Relaxed structures from a DFT study of H at the Σ9 (221)[1-10] symmetric tilt grain boundary in fcc Ir

They can include metastable forms and reference structures, such as a clean host or a free molecule. Learned potentials proposed many of the starting structures, and made any amorphous part.

A periodic cell (HIr151), relaxed in r2SCAN with the first 24 atoms held:
152
Lattice="5.4376 8.1564 0 -5.4376 8.1564 0 0 0 24.9579" pbc="T T T"
Ir -3.399 6.175 0.545
Ir -0.68 6.175 0.545
Ir 2.039 6.175 0.545
Ir -0.68 14.331 0.545
Ir -4.758 8.354 1.165
Ir -2.039 8.355 1.165
Ir 0.68 8.355 1.165
Ir 3.399 8.355 1.165
Ir -0.68 2.534 1.722
Ir -3.399 10.689 1.722
Ir -0.68 10.69 1.722
Ir 2.039 10.69 1.722
Ir -2.039 6.612 23.236
Ir 0.68 6.612 23.236
Ir 3.399 6.612 23.236
Ir 0.68 14.768 23.236
Ir -0.68 4.277 23.792
Ir 2.039 4.277 23.792
Ir -0.68 12.433 23.792
Ir 2.039 12.433 23.792
Ir 0.68 2.096 24.413
Ir -2.039 10.253 24.413
Ir 0.68 10.253 24.413
Ir 3.399 10.253 24.413
Ir -2.039 4.753 2.404
Ir 0.68 4.756 2.406
Ir -2.04 12.909 2.406
Ir 0.679 12.912 2.406
Ir -3.397 7.018 3.059
Ir -0.68 7.018 3.06
Ir 2.04 7.018 3.058
Ir -0.681 15.175 3.058
Ir 0.679 1.137 3.679
Ir -2.04 9.291 3.694
Ir 0.68 9.294 3.679
Ir 3.399 9.293 3.681
Ir -0.679 3.392 4.308
Ir 2.036 3.391 4.309
Ir -0.678 11.548 4.309
Ir 2.037 11.548 4.308
Ir -2.04 5.656 4.979
Ir 0.68 5.658 4.978
Ir 3.398 5.657 4.985
Ir 0.678 13.814 4.978
Ir -3.404 7.937 5.615
Ir -0.674 7.938 5.614
Ir 2.04 7.945 5.604
Ir 4.758 7.945 5.605
Ir 0.682 2.035 6.247
Ir -2.039 10.183 6.235
Ir 0.676 10.192 6.248
Ir 3.398 10.19 6.243
Ir -0.677 4.279 6.882
Ir 2.045 4.274 6.892
Ir -0.688 12.43 6.892
Ir 2.035 12.435 6.881
Ir -2.038 6.566 7.511
Ir 0.682 6.565 7.501
Ir 3.4 6.559 7.512
Ir 0.679 14.721 7.501
Ir -3.403 8.835 8.189
Ir -0.675 8.834 8.19
Ir 2.041 8.83 8.18
Ir 4.755 8.831 8.181
Ir 0.685 2.93 8.827
Ir -2.039 11.054 8.844
Ir 0.674 11.088 8.827
Ir 3.399 11.086 8.806
Ir -3.399 5.207 9.425
Ir -0.679 5.207 9.426
Ir 2.022 5.213 9.449
Ir -0.662 13.369 9.452
Ir -4.757 7.467 10.086
Ir -2.04 7.472 10.071
Ir 0.678 7.467 10.085
Ir 3.398 7.455 10.095
H -2.042 12.329 10.121
Ir -0.673 1.526 10.765
Ir -3.4 9.704 10.778
Ir -0.678 9.703 10.78
Ir 2.033 9.682 10.766
Ir -2.039 3.877 11.316
Ir 0.668 3.886 11.326
Ir 0.69 12.041 11.324
Ir 2.097 6.009 11.943
Ir -3.39 6.057 11.93
Ir -0.69 6.059 11.929
Ir -0.74 14.166 11.944
Ir 0.686 1.995 13.018
Ir 3.398 10.142 13.02
Ir -2.039 10.151 12.957
Ir 0.675 10.152 13.019
Ir -3.403 7.972 13.623
Ir -0.677 7.972 13.622
Ir 2.039 7.965 13.627
Ir 4.757 7.966 13.627
Ir -2.041 5.632 14.195
Ir 0.677 5.639 14.183
Ir 3.396 5.625 14.198
Ir 0.678 13.794 14.182
Ir -0.681 3.408 14.876
Ir 2.047 3.409 14.857
Ir -0.69 11.565 14.857
Ir 2.038 11.565 14.876
Ir 0.684 1.146 15.529
Ir -2.041 9.297 15.518
Ir 0.674 9.302 15.528
Ir 3.398 9.286 15.509
Ir -3.4 7.022 16.145
Ir -0.68 7.023 16.145
Ir 2.037 7.022 16.15
Ir -0.679 15.179 16.15
Ir -2.04 4.766 16.777
Ir 0.68 4.766 16.771
Ir -2.039 12.922 16.775
Ir 0.678 12.922 16.771
Ir -0.682 2.494 17.443
Ir -3.399 10.656 17.443
Ir -0.679 10.656 17.442
Ir 2.041 10.651 17.443
Ir -4.759 8.369 18.074
Ir -2.04 8.37 18.063
Ir 0.678 8.369 18.074
Ir 3.397 8.367 18.075
Ir -3.4 6.121 18.71
Ir -0.679 6.121 18.71
Ir 2.039 6.122 18.711
Ir -0.68 14.278 18.712
Ir -2.039 3.875 19.349
Ir 0.68 3.876 19.348
Ir 0.679 12.033 19.348
Ir -2.039 12.031 19.351
Ir -0.68 1.589 19.976
Ir -3.398 9.747 19.975
Ir -0.681 9.746 19.974
Ir 2.039 9.746 19.976
Ir -4.759 7.478 20.648
Ir -2.04 7.478 20.645
Ir 0.679 7.478 20.648
Ir 3.398 7.477 20.649
Ir -3.399 5.222 21.274
Ir -0.681 5.222 21.274
Ir 2.037 5.221 21.275
Ir -0.68 13.378 21.276
Ir 0.68 2.946 21.898
Ir -2.039 11.102 21.898
Ir 0.68 11.102 21.897
Ir 3.399 11.102 21.897
Ir -3.398 8.837 22.549
Ir -0.679 8.837 22.548
Ir 2.04 8.838 22.551
Ir 4.759 8.837 22.551

A periodic cell (HIr152), relaxed in r2SCAN with the first 24 atoms held:
153
Lattice="5.4376 8.1564 0 -5.4376 8.1564 0 0 0 24.9579" pbc="T T T"
Ir -3.399 6.175 0.545
Ir -0.68 6.175 0.545
Ir 2.039 6.175 0.545
Ir -0.68 14.331 0.545
Ir -4.758 8.354 1.165
Ir -2.039 8.355 1.165
Ir 0.68 8.355 1.165
Ir 3.399 8.355 1.165
Ir -0.68 2.534 1.722
Ir -3.399 10.689 1.722
Ir -0.68 10.69 1.722
Ir 2.039 10.69 1.722
Ir -2.039 6.612 23.236
Ir 0.68 6.612 23.236
Ir 3.399 6.612 23.236
Ir 0.68 14.768 23.236
Ir -0.68 4.277 23.792
Ir 2.039 4.277 23.792
Ir -0.68 12.433 23.792
Ir 2.039 12.433 23.792
Ir 0.68 2.096 24.413
Ir -2.039 10.253 24.413
Ir 0.68 10.253 24.413
Ir 3.399 10.253 24.413
Ir -2.04 4.755 2.399
Ir 0.68 4.755 2.399
Ir -2.039 12.912 2.402
Ir 0.679 12.912 2.402
Ir -3.398 7.02 3.054
Ir -0.679 7.02 3.053
Ir 2.04 7.02 3.054
Ir -0.679 15.176 3.054
Ir 0.679 1.139 3.675
Ir -2.039 9.295 3.675
Ir 0.68 9.295 3.675
Ir 3.399 9.295 3.675
Ir -0.68 3.394 4.3
Ir 2.038 3.393 4.302
Ir -0.68 11.549 4.303
Ir 2.039 11.549 4.302
Ir -2.04 5.659 4.968
Ir 0.678 5.66 4.968
Ir 3.398 5.661 4.972
Ir 0.679 13.817 4.972
Ir -3.398 7.945 5.599
Ir -0.68 7.945 5.598
Ir 2.04 7.945 5.599
Ir 4.758 7.945 5.6
Ir 0.68 2.033 6.235
Ir -2.039 10.19 6.235
Ir 0.68 10.19 6.235
Ir 3.399 10.189 6.235
Ir -0.68 4.276 6.871
Ir 2.039 4.279 6.87
Ir -0.68 12.436 6.872
Ir 2.039 12.435 6.87
Ir -2.039 6.56 7.492
Ir 0.681 6.56 7.492
Ir 3.401 6.563 7.499
Ir 0.679 14.72 7.499
Ir -3.399 8.83 8.169
Ir -0.68 8.829 8.163
Ir 2.04 8.83 8.168
Ir 4.758 8.831 8.171
Ir 0.681 2.926 8.795
Ir -2.041 11.086 8.793
Ir 0.682 11.086 8.793
Ir 3.398 11.082 8.795
Ir -3.398 5.204 9.417
Ir -0.68 5.199 9.406
Ir 2.039 5.205 9.417
Ir -0.68 13.363 9.418
Ir -2.052 7.464 10.044
Ir 0.694 7.463 10.044
Ir -4.759 7.47 10.075
Ir 3.4 7.47 10.075
Ir -0.679 9.715 10.733
Ir -0.679 1.533 10.761
Ir -3.398 9.687 10.761
Ir 2.039 9.687 10.761
Ir -2.043 3.866 11.3
Ir 0.683 3.866 11.3
Ir -2.039 12.029 11.302
Ir 0.679 12.029 11.302
Ir -3.402 6.047 11.936
Ir -0.68 6.019 11.936
Ir 2.041 6.047 11.936
Ir -0.68 14.207 11.935
H -0.682 7.827 11.974
Ir 0.681 1.988 13.027
Ir 3.399 10.145 13.027
Ir -2.045 10.161 13.033
Ir 0.687 10.161 13.033
Ir -3.4 7.965 13.644
Ir 2.04 7.965 13.644
Ir 4.757 7.963 13.641
Ir -0.681 7.979 13.691
Ir -2.041 5.633 14.213
Ir 0.677 5.633 14.214
Ir 3.396 5.632 14.208
Ir 0.678 13.789 14.208
Ir -0.681 3.405 14.884
Ir 2.037 3.405 14.887
Ir -0.681 11.563 14.887
Ir 2.038 11.562 14.888
Ir 0.677 1.139 15.538
Ir -2.043 9.299 15.544
Ir 0.682 9.299 15.544
Ir 3.399 9.295 15.539
Ir -3.397 7.021 16.16
Ir -0.68 7.011 16.187
Ir 2.037 7.021 16.161
Ir -0.68 15.178 16.16
Ir -2.041 4.763 16.788
Ir 0.68 4.763 16.789
Ir -2.04 12.922 16.788
Ir 0.679 12.922 16.788
Ir -0.68 2.495 17.457
Ir -3.401 10.653 17.462
Ir -0.68 10.651 17.458
Ir 2.04 10.653 17.462
Ir -4.759 8.366 18.085
Ir -2.04 8.366 18.089
Ir 0.68 8.366 18.089
Ir 3.398 8.366 18.085
Ir -3.399 6.12 18.723
Ir -0.68 6.118 18.735
Ir 2.038 6.12 18.723
Ir -0.68 14.276 18.721
Ir -2.038 3.874 19.361
Ir 0.679 3.874 19.361
Ir -2.039 12.031 19.358
Ir 0.68 12.031 19.358
Ir -0.68 1.589 19.985
Ir -3.4 9.746 19.986
Ir -0.68 9.745 19.985
Ir 2.039 9.745 19.986
Ir -4.759 7.477 20.656
Ir -2.04 7.478 20.658
Ir 0.68 7.478 20.658
Ir 3.398 7.477 20.655
Ir -3.4 5.221 21.282
Ir -0.68 5.221 21.283
Ir 2.039 5.221 21.282
Ir -0.681 13.377 21.281
Ir 0.68 2.945 21.905
Ir -2.039 11.102 21.903
Ir 0.68 11.102 21.903
Ir 3.399 11.102 21.905
Ir -3.398 8.837 22.557
Ir -0.679 8.838 22.557
Ir 2.04 8.837 22.557
Ir 4.759 8.837 22.556

A slab (HIr152), relaxed in r2SCAN with the first 24 atoms held:
153
Lattice="5.4376 8.1564 0 -5.4376 8.1564 0 0 0 36.75" pbc="T T F"
Ir -2.041 6.624 16.655
Ir 0.678 6.623 16.655
Ir 3.397 6.624 16.655
Ir 0.678 14.78 16.655
Ir -0.682 4.281 17.218
Ir 2.037 4.28 17.218
Ir -0.681 12.437 17.218
Ir 2.037 12.437 17.218
Ir 0.678 2.099 17.826
Ir -2.041 10.255 17.826
Ir 0.678 10.255 17.826
Ir 3.397 10.255 17.826
Ir -3.401 6.177 18.92
Ir -0.682 6.177 18.92
Ir 2.037 6.177 18.92
Ir -0.681 14.333 18.92
Ir -4.76 8.358 19.527
Ir -2.041 8.359 19.527
Ir 0.678 8.359 19.527
Ir 3.397 8.359 19.527
Ir -0.682 2.546 20.09
Ir -3.401 10.701 20.09
Ir -0.681 10.702 20.09
Ir 2.037 10.702 20.09
Ir 0.679 1.944 6.501
Ir -2.04 10.1 6.501
Ir 0.679 10.1 6.501
Ir 3.398 10.1 6.501
Ir -3.401 7.925 7.083
Ir -0.682 7.925 7.083
Ir 2.037 7.925 7.083
Ir 4.756 7.925 7.083
Ir -2.043 5.708 7.699
Ir 0.676 5.708 7.699
Ir 3.395 5.708 7.699
Ir 0.676 13.865 7.699
Ir -0.681 3.438 8.208
Ir 2.037 3.438 8.208
Ir -0.681 11.595 8.208
Ir 2.037 11.595 8.208
Ir 0.68 1.145 8.962
Ir -2.039 9.301 8.962
Ir 0.68 9.301 8.962
Ir 3.399 9.301 8.962
Ir -3.399 7.007 9.602
Ir -0.68 7.007 9.602
Ir 2.039 7.007 9.602
Ir -0.68 15.164 9.602
Ir -2.038 4.742 10.197
Ir 0.681 4.742 10.197
Ir -2.038 12.899 10.197
Ir 0.681 12.899 10.197
Ir -0.681 2.49 10.86
Ir -3.399 10.647 10.86
Ir -0.681 10.647 10.86
Ir 2.038 10.647 10.86
Ir -4.761 8.377 11.476
Ir -2.042 8.377 11.476
Ir 0.677 8.377 11.476
Ir 3.396 8.377 11.476
Ir -3.4 6.124 12.144
Ir -0.681 6.124 12.144
Ir 2.038 6.124 12.144
Ir -0.681 14.28 12.144
Ir -2.039 3.883 12.763
Ir 0.679 3.883 12.763
Ir -2.039 12.04 12.763
Ir 0.68 12.04 12.763
Ir -0.681 1.596 13.4
Ir -3.4 9.753 13.4
Ir -0.681 9.753 13.4
Ir 2.038 9.753 13.4
Ir -4.76 7.478 14.07
Ir -2.041 7.478 14.07
Ir 0.678 7.478 14.07
Ir 3.397 7.478 14.07
Ir -3.401 5.225 14.695
Ir -0.682 5.225 14.695
Ir 2.037 5.225 14.695
Ir -0.682 13.381 14.695
Ir 0.678 2.956 15.318
Ir -2.04 11.112 15.318
Ir 0.679 11.112 15.318
Ir 3.397 11.112 15.318
Ir -3.401 8.847 15.96
Ir -0.682 8.847 15.96
Ir 2.037 8.847 15.96
Ir 4.756 8.847 15.96
Ir -2.041 4.768 20.786
Ir 0.678 4.768 20.786
Ir -2.041 12.924 20.786
Ir 0.678 12.924 20.786
Ir -3.4 7.034 21.427
Ir -0.681 7.035 21.427
Ir 2.038 7.035 21.427
Ir -0.681 15.191 21.427
Ir 0.678 1.149 22.048
Ir 3.396 9.304 22.05
Ir -2.041 9.304 22.05
Ir 0.678 9.303 22.051
Ir -0.682 3.404 22.682
Ir 2.037 3.404 22.681
Ir -0.682 11.556 22.677
Ir 2.037 11.556 22.676
Ir -2.041 5.676 23.344
Ir 0.679 5.678 23.344
Ir 3.398 5.676 23.344
Ir 0.679 13.831 23.345
Ir -3.399 7.962 23.981
Ir -0.68 7.961 23.983
Ir 2.039 7.961 23.983
Ir 4.759 7.962 23.981
Ir 0.678 2.043 24.604
Ir -2.039 10.201 24.602
Ir 0.679 10.2 24.603
Ir 3.396 10.2 24.601
Ir -0.683 4.296 25.264
Ir 2.038 4.296 25.264
Ir -0.682 12.454 25.269
Ir 2.036 12.454 25.269
Ir -2.041 6.57 25.885
Ir 0.679 6.568 25.887
Ir 3.4 6.57 25.885
Ir 0.679 14.725 25.885
Ir -3.397 8.82 26.551
Ir -0.679 8.818 26.551
Ir 2.041 8.818 26.551
Ir 4.759 8.821 26.551
Ir 0.68 2.936 27.148
Ir -2.04 11.086 27.144
Ir 0.679 11.086 27.143
Ir 3.399 11.086 27.145
Ir -3.398 5.222 27.78
Ir -0.676 5.223 27.775
Ir 2.037 5.223 27.776
Ir -0.679 13.379 27.78
Ir -4.759 7.519 28.537
Ir -2.038 7.511 28.533
Ir 0.678 7.508 28.519
Ir 3.394 7.511 28.534
Ir -0.683 1.635 29.048
Ir -3.401 9.792 29.048
Ir -0.684 9.787 29.046
Ir 2.038 9.787 29.046
Ir -2.041 3.85 29.661
Ir 0.678 3.841 29.654
Ir -2.04 12.007 29.661
Ir 0.678 12 29.66
Ir -3.399 6.021 30.239
Ir -0.679 14.178 30.239
Ir -0.71 6.037 30.29
Ir 2.068 6.036 30.29
H 0.677 6.24 31.378

A slab (HIr152), relaxed in r2SCAN with the first 24 atoms held:
153
Lattice="5.4376 8.1564 0 -5.4376 8.1564 0 0 0 36.75" pbc="T T F"
Ir -2.041 6.624 16.655
Ir 0.678 6.623 16.655
Ir 3.397 6.624 16.655
Ir 0.678 14.78 16.655
Ir -0.682 4.281 17.218
Ir 2.037 4.28 17.218
Ir -0.681 12.437 17.218
Ir 2.037 12.437 17.218
Ir 0.678 2.099 17.826
Ir -2.041 10.255 17.826
Ir 0.678 10.255 17.826
Ir 3.397 10.255 17.826
Ir -3.401 6.177 18.92
Ir -0.682 6.177 18.92
Ir 2.037 6.177 18.92
Ir -0.681 14.333 18.92
Ir -4.76 8.358 19.527
Ir -2.041 8.359 19.527
Ir 0.678 8.359 19.527
Ir 3.397 8.359 19.527
Ir -0.682 2.546 20.09
Ir -3.401 10.701 20.09
Ir -0.681 10.702 20.09
Ir 2.037 10.702 20.09
Ir 0.679 1.944 6.501
Ir -2.04 10.1 6.501
Ir 0.679 10.1 6.501
Ir 3.398 10.1 6.501
Ir -3.401 7.925 7.084
Ir -0.682 7.925 7.084
Ir 2.037 7.925 7.084
Ir 4.756 7.925 7.084
Ir -2.043 5.708 7.699
Ir 0.676 5.708 7.699
Ir 3.395 5.708 7.699
Ir 0.676 13.865 7.699
Ir -0.681 3.438 8.208
Ir 2.037 3.438 8.208
Ir -0.681 11.595 8.208
Ir 2.037 11.594 8.208
Ir 0.68 1.145 8.962
Ir -2.039 9.301 8.962
Ir 0.68 9.301 8.962
Ir 3.399 9.301 8.962
Ir -3.399 7.007 9.602
Ir -0.68 7.007 9.603
Ir 2.039 7.007 9.602
Ir -0.68 15.163 9.602
Ir -2.038 4.742 10.197
Ir 0.681 4.742 10.197
Ir -2.038 12.899 10.197
Ir 0.681 12.899 10.197
Ir -0.681 2.49 10.86
Ir -3.399 10.647 10.86
Ir -0.681 10.647 10.86
Ir 2.038 10.647 10.86
Ir -4.761 8.377 11.476
Ir -2.042 8.377 11.476
Ir 0.677 8.377 11.476
Ir 3.396 8.377 11.476
Ir -3.4 6.124 12.144
Ir -0.681 6.124 12.144
Ir 2.038 6.124 12.144
Ir -0.681 14.28 12.144
Ir -2.039 3.883 12.763
Ir 0.679 3.883 12.763
Ir -2.039 12.04 12.763
Ir 0.679 12.04 12.763
Ir -0.681 1.596 13.401
Ir -3.4 9.753 13.4
Ir -0.681 9.753 13.4
Ir 2.038 9.753 13.4
Ir -4.76 7.478 14.07
Ir -2.041 7.478 14.07
Ir 0.678 7.478 14.07
Ir 3.397 7.478 14.07
Ir -3.401 5.225 14.695
Ir -0.682 5.225 14.695
Ir 2.037 5.225 14.695
Ir -0.682 13.381 14.695
Ir 0.679 2.956 15.318
Ir -2.04 11.112 15.318
Ir 0.679 11.112 15.318
Ir 3.397 11.112 15.318
Ir -3.4 8.846 15.96
Ir -0.682 8.846 15.96
Ir 2.037 8.846 15.96
Ir 4.756 8.847 15.96
Ir -2.041 4.769 20.785
Ir 0.678 4.769 20.784
Ir -2.041 12.924 20.786
Ir 0.678 12.924 20.786
Ir -3.4 7.035 21.427
Ir -0.681 7.035 21.427
Ir 2.038 7.035 21.427
Ir -0.681 15.19 21.428
Ir 0.678 1.147 22.047
Ir 3.397 9.304 22.047
Ir -2.041 9.303 22.051
Ir 0.677 9.303 22.051
Ir -0.682 3.401 22.681
Ir 2.038 3.399 22.676
Ir -0.682 11.557 22.677
Ir 2.036 11.556 22.676
Ir -2.041 5.678 23.343
Ir 0.679 5.678 23.343
Ir 3.397 5.676 23.346
Ir 0.678 13.832 23.346
Ir -3.398 7.961 23.981
Ir -0.68 7.96 23.985
Ir 2.039 7.961 23.981
Ir 4.758 7.962 23.982
Ir 0.682 2.041 24.604
Ir -2.04 10.202 24.602
Ir 0.678 10.202 24.602
Ir 3.394 10.197 24.605
Ir -0.682 4.284 25.23
Ir 2.037 4.299 25.268
Ir -0.682 12.454 25.27
Ir 2.037 12.455 25.268
Ir -2.039 6.566 25.887
Ir 0.678 6.566 25.887
Ir 3.398 6.571 25.886
Ir 0.679 14.728 25.886
Ir -3.397 8.819 26.549
Ir -0.678 8.818 26.549
Ir 2.04 8.819 26.55
Ir 4.76 8.824 26.554
Ir 0.677 2.938 27.149
Ir -2.039 11.086 27.144
Ir 0.68 11.086 27.143
Ir 3.401 11.094 27.149
Ir -3.396 5.231 27.784
Ir -0.68 5.213 27.761
Ir 2.037 5.23 27.784
Ir -0.68 13.382 27.781
Ir -4.756 7.518 28.543
Ir -2.034 7.504 28.539
Ir 0.672 7.504 28.539
Ir 3.394 7.518 28.544
Ir -0.682 1.632 29.048
Ir -3.404 9.794 29.047
Ir -0.683 9.78 29.044
Ir 2.039 9.795 29.047
Ir -2.034 3.864 29.659
Ir 0.671 3.864 29.659
Ir -2.037 12.003 29.66
Ir 0.674 12.003 29.659
Ir -3.409 6.024 30.246
Ir 2.05 6.025 30.246
Ir -0.68 14.18 30.245
Ir -0.68 6.04 30.319
H -0.67 5.89 31.906

A slab (HIr152), relaxed in r2SCAN with the first 24 atoms held:
153
Lattice="5.4376 8.1564 0 -5.4376 8.1564 0 0 0 36.75" pbc="T T F"
Ir -2.041 6.624 16.655
Ir 0.678 6.623 16.655
Ir 3.397 6.624 16.655
Ir 0.678 14.78 16.655
Ir -0.682 4.281 17.218
Ir 2.037 4.28 17.218
Ir -0.681 12.437 17.218
Ir 2.037 12.437 17.218
Ir 0.678 2.099 17.826
Ir -2.041 10.255 17.826
Ir 0.678 10.255 17.826
Ir 3.397 10.255 17.826
Ir -3.401 6.177 18.92
Ir -0.682 6.177 18.92
Ir 2.037 6.177 18.92
Ir -0.681 14.333 18.92
Ir -4.76 8.358 19.527
Ir -2.041 8.359 19.527
Ir 0.678 8.359 19.527
Ir 3.397 8.359 19.527
Ir -0.682 2.546 20.09
Ir -3.401 10.701 20.09
Ir -0.681 10.702 20.09
Ir 2.037 10.702 20.09
H -0.689 7.461 5.456
Ir 0.674 1.948 6.499
Ir -2.046 10.111 6.496
Ir 0.676 10.11 6.496
Ir 3.394 10.105 6.499
Ir -0.685 7.893 6.977
Ir -3.413 7.928 7.085
Ir 2.041 7.929 7.086
Ir 4.752 7.927 7.083
Ir -2.056 5.7 7.7
Ir 0.683 5.699 7.7
Ir 3.394 5.709 7.701
Ir 0.671 13.865 7.701
Ir -0.685 3.434 8.214
Ir 2.039 3.43 8.206
Ir -0.686 11.588 8.212
Ir 2.028 11.587 8.206
Ir 0.686 1.143 8.959
Ir -2.035 9.3 8.962
Ir 0.668 9.3 8.962
Ir 3.386 9.3 8.959
Ir -3.394 7.011 9.602
Ir -0.684 7.018 9.587
Ir 2.027 7.011 9.602
Ir -0.684 15.166 9.603
Ir -2.039 4.746 10.189
Ir 0.675 4.747 10.188
Ir -2.042 12.9 10.198
Ir 0.679 12.9 10.198
Ir -0.684 2.488 10.853
Ir -0.684 10.647 10.858
Ir -3.409 10.655 10.87
Ir 2.041 10.655 10.87
Ir -4.763 8.378 11.474
Ir -2.044 8.379 11.474
Ir 0.673 8.379 11.473
Ir 3.392 8.379 11.475
Ir -3.402 6.126 12.143
Ir 2.034 6.126 12.143
Ir -0.684 14.281 12.144
Ir -0.683 6.125 12.155
Ir -2.044 3.883 12.756
Ir 0.679 3.883 12.756
Ir -2.041 12.042 12.764
Ir 0.676 12.041 12.764
Ir -0.683 1.598 13.399
Ir -3.401 9.753 13.402
Ir -0.683 9.754 13.399
Ir 2.035 9.753 13.403
Ir -4.762 7.479 14.069
Ir -2.043 7.48 14.069
Ir 0.675 7.48 14.069
Ir 3.394 7.479 14.069
Ir -3.402 5.226 14.695
Ir -0.684 5.221 14.687
Ir 2.035 5.226 14.695
Ir -0.684 13.383 14.696
Ir 0.678 2.955 15.319
Ir -2.041 11.113 15.318
Ir 0.677 11.113 15.318
Ir 3.396 11.112 15.319
Ir -3.402 8.847 15.962
Ir -0.683 8.847 15.96
Ir 2.036 8.847 15.962
Ir 4.755 8.846 15.959
Ir -2.041 4.769 20.786
Ir 0.678 4.769 20.786
Ir -2.041 12.925 20.785
Ir 0.678 12.925 20.786
Ir -3.4 7.035 21.428
Ir -0.681 7.035 21.428
Ir 2.038 7.035 21.428
Ir -0.681 15.191 21.428
Ir 0.677 1.147 22.05
Ir -2.041 9.304 22.05
Ir 0.677 9.304 22.051
Ir 3.396 9.304 22.051
Ir -0.682 3.401 22.677
Ir 2.037 3.4 22.676
Ir -0.682 11.557 22.677
Ir 2.037 11.557 22.677
Ir -2.04 5.676 23.346
Ir 0.679 5.676 23.346
Ir 3.397 5.676 23.346
Ir 0.678 13.832 23.346
Ir -3.399 7.963 23.983
Ir -0.68 7.963 23.983
Ir 2.039 7.963 23.983
Ir 4.758 7.963 23.983
Ir 0.678 2.047 24.602
Ir -2.041 10.204 24.602
Ir 0.678 10.204 24.602
Ir 3.397 10.204 24.602
Ir -0.683 4.3 25.271
Ir 2.036 4.3 25.27
Ir -0.683 12.457 25.271
Ir 2.036 12.457 25.27
Ir -2.04 6.57 25.886
Ir 0.679 6.571 25.886
Ir 3.398 6.57 25.886
Ir 0.679 14.727 25.886
Ir -3.397 8.822 26.55
Ir -0.678 8.822 26.549
Ir 2.04 8.822 26.55
Ir 4.759 8.822 26.549
Ir 0.679 2.931 27.144
Ir -2.039 11.087 27.144
Ir 0.679 11.087 27.144
Ir 3.398 11.087 27.144
Ir -3.398 5.225 27.785
Ir -0.679 5.225 27.785
Ir 2.039 5.225 27.785
Ir -0.679 13.382 27.785
Ir -4.76 7.519 28.539
Ir -2.041 7.518 28.539
Ir 0.678 7.518 28.539
Ir 3.397 7.519 28.539
Ir -0.683 1.632 29.048
Ir -3.402 9.789 29.048
Ir -0.683 9.789 29.048
Ir 2.036 9.789 29.048
Ir -2.041 3.849 29.663
Ir 0.678 3.849 29.663
Ir -2.041 12.005 29.663
Ir 0.678 12.005 29.663
Ir -3.399 6.024 30.246
Ir -0.68 6.024 30.246
Ir 2.039 6.024 30.246
Ir -0.68 14.181 30.246
